Relaxed structures from a DFT study of a free-standing 0.4 nm thick (001) film of Mo2N (I41/amd); 6 atomic layers

They can include metastable forms, forms that only their symmetry keeps from distorting, and reference structures, such as a clean host or a free molecule. Many lattices were held, and may come from another functional.

A film (4 Mo and 2 N atoms), relaxed in PBEsol:
6
Lattice="4.2553 0 0 0 4.2553 0 0 0 17.2" pbc="T T F"
N 0 0 7.44
Mo 2.128 0 7.702
Mo 0 2.128 7.83
Mo 2.128 2.128 9.37
Mo 0 0 9.498
N 2.128 0 9.76

A film (4 Mo and 2 N atoms), relaxed in r2SCAN:
6
Lattice="4.2553 0 0 0 4.2553 0 0 0 17.2" pbc="T T F"
N 0 0 7.414
Mo 2.128 0 7.7
Mo 0 2.128 7.829
Mo 2.128 2.128 9.371
Mo 0 0 9.5
N 2.128 0 9.786
